Relaxed structures: Pm-3m Sr3BiN(110) on Immm CsS(101)

2 cells of Sr3BiN(110) on 2 of CsS(101), with [1-10] along [010]; the film is strained by −0.5% and −1.5% in the plane and +0.6% along its normal. The learned potential PET-MAD placed the film on the substrate, for up to three pairs of terminations. DFT then relaxed up to 6 Å on each side of the interface, with the rest of the substrate held and the rest of the film rigid, and the same atoms of each slab alone.

The interface (12 Bi, 20 Cs, 12 N, 20 S and 36 Sr atoms), relaxed in r2SCAN+rVV10:
100
Lattice="4.2618 5.9651 0 -8.349 5.9651 0 0 0 57.6" pbc="T T F"
Cs -6.675 4.771 7.146
Cs -0.369 4.771 7.146
S -3.601 3.867 8.25
S 2.705 3.867 8.25
S 1.467 2.15 8.264
S -0.577 8.115 8.264
Cs -1.696 1.216 9.417
Cs -3.74 7.181 9.417
Cs -4.605 3.295 11.513
Cs 1.7 3.295 11.513
S -1.478 2.35 12.696
S -4.746 6.602 12.696
S 1.559 6.602 12.696
S -3.522 8.315 12.696
Cs -7.921 5.659 13.871
Cs -1.615 5.659 13.871
Cs -2.521 1.801 15.964
Cs -4.564 7.766 15.964
S 0.61 0.858 17.14
S -2.658 5.11 17.14
S 3.648 5.11 17.14
S -1.434 6.823 17.14
Cs -5.832 4.167 18.315
Cs 0.473 4.167 18.315
Cs -0.432 0.309 20.408
Cs -2.476 6.274 20.408
S -0.569 3.618 21.583
S -5.651 5.331 21.583
S 0.655 5.331 21.583
S -2.613 9.583 21.583
Cs -5.742 8.589 22.544
Cs 0.456 8.655 22.859
Cs -0.177 4.949 24.801
Cs -2.817 10.746 24.922
S -5.662 8.958 25.826
S -0.807 8.178 26.169
S -4.781 9.971 27.509
S -0.587 6.611 27.606
Cs -4.112 6.399 27.823
Cs 0.093 3.155 28.183
Sr -1.907 9.205 28.91
Sr 2.105 6.321 28.958
N 1.119 4.867 30.536
Sr -5.209 9.162 30.516
Bi -7.351 6.171 30.56
Sr -1.123 6.154 30.606
N -3.022 7.854 30.55
Bi -3.155 3.244 30.656
Sr -4.237 6.183 32.234
Sr -0.032 3.191 32.277
Sr 2.095 6.21 32.476
Sr -2.065 9.188 32.465
N -1.042 1.789 34.236
Sr -3.125 3.308 34.217
N -5.226 4.783 34.244
Sr -7.302 6.269 34.226
Bi -5.202 9.221 34.231
Bi -1.02 6.244 34.256
Sr 0.018 3.284 36.067
Sr -4.157 6.267 36.067
Sr 2.148 6.267 36.067
Sr -2.026 9.249 36.067
Bi -3.135 3.284 37.919
N 1.083 4.776 37.919
Bi -7.31 6.267 37.919
Sr -1.004 6.267 37.919
N -3.091 7.758 37.919
Sr -5.179 9.249 37.919
Sr 0.018 3.284 39.771
Sr -4.157 6.267 39.771
Sr 2.148 6.267 39.771
Sr -2.026 9.249 39.771
N -1.048 1.793 41.623
Sr -3.135 3.284 41.623
N -5.222 4.776 41.623
Sr -7.31 6.267 41.623
Bi -1.004 6.267 41.623
Bi -5.179 9.249 41.623
Sr 0.018 3.284 43.475
Sr -4.157 6.267 43.475
Sr 2.148 6.267 43.475
Sr -2.026 9.249 43.475
Bi -3.135 3.284 45.327
N 1.083 4.776 45.327
Bi -7.31 6.267 45.327
Sr -1.004 6.267 45.327
N -3.091 7.758 45.327
Sr -5.179 9.249 45.327
Sr -0.052 3.189 47.032
Sr -4.227 6.172 47.032
Sr 2.091 6.184 47.33
Sr -2.084 9.167 47.33
Bi -1.055 6.197 48.885
Bi -5.229 9.18 48.885
N -0.914 1.98 49.062
N -5.089 4.963 49.062
Sr -3.274 3.089 49.17
Sr -7.449 6.072 49.17
Sr 0.182 3.515 50.444
Sr -3.992 6.497 50.444

The strained slab of Pm-3m Sr3BiN(110) alone (12 Bi, 12 N and 36 Sr atoms), relaxed in r2SCAN+rVV10:
60
Lattice="4.2618 5.9651 0 -8.349 5.9651 0 0 0 34.56" pbc="T T F"
Sr 2.34 6.527 6.61
Sr -1.834 9.51 6.61
N 1.236 4.983 8.011
Sr -1.119 6.099 7.953
N -2.938 7.966 8.011
Sr -5.294 9.081 7.952
Bi -3.192 3.198 8.156
Bi -7.366 6.181 8.156
Sr -0.041 3.195 9.724
Sr -4.215 6.177 9.725
Sr 2.087 6.173 10.033
Sr -2.088 9.156 10.033
N -1.028 1.814 11.716
Sr -3.109 3.313 11.735
N -5.202 4.796 11.716
Bi -1.028 6.226 11.714
Sr -7.284 6.296 11.735
Bi -5.202 9.208 11.714
Sr 0.034 3.298 13.565
Sr -4.141 6.28 13.565
Sr 2.164 6.28 13.565
Sr -2.01 9.263 13.565
Bi -3.119 3.298 15.417
N 1.099 4.789 15.417
Bi -7.294 6.28 15.417
Sr -0.988 6.28 15.417
N -3.075 7.772 15.417
Sr -5.163 9.263 15.417
Sr 0.034 3.298 17.269
Sr -4.141 6.28 17.269
Sr 2.164 6.28 17.269
Sr -2.01 9.263 17.269
N -1.032 1.807 19.121
Sr -3.119 3.298 19.121
N -5.206 4.789 19.121
Sr -7.294 6.28 19.121
Bi -0.988 6.28 19.121
Bi -5.163 9.263 19.121
Sr 0.034 3.298 20.973
Sr -4.141 6.28 20.973
Sr 2.164 6.28 20.973
Sr -2.01 9.263 20.973
Bi -3.119 3.298 22.825
N 1.099 4.789 22.825
Bi -7.294 6.28 22.825
Sr -0.988 6.28 22.825
N -3.075 7.772 22.825
Sr -5.163 9.263 22.825
Sr -0.036 3.203 24.53
Sr -4.211 6.185 24.53
Sr 2.107 6.198 24.828
Sr -2.068 9.18 24.828
Bi -1.039 6.211 26.382
Bi -5.213 9.193 26.382
N -0.898 1.994 26.559
N -5.073 4.976 26.559
Sr -3.258 3.103 26.668
Sr -7.433 6.085 26.668
Sr 0.198 3.528 27.941
Sr -3.976 6.511 27.941
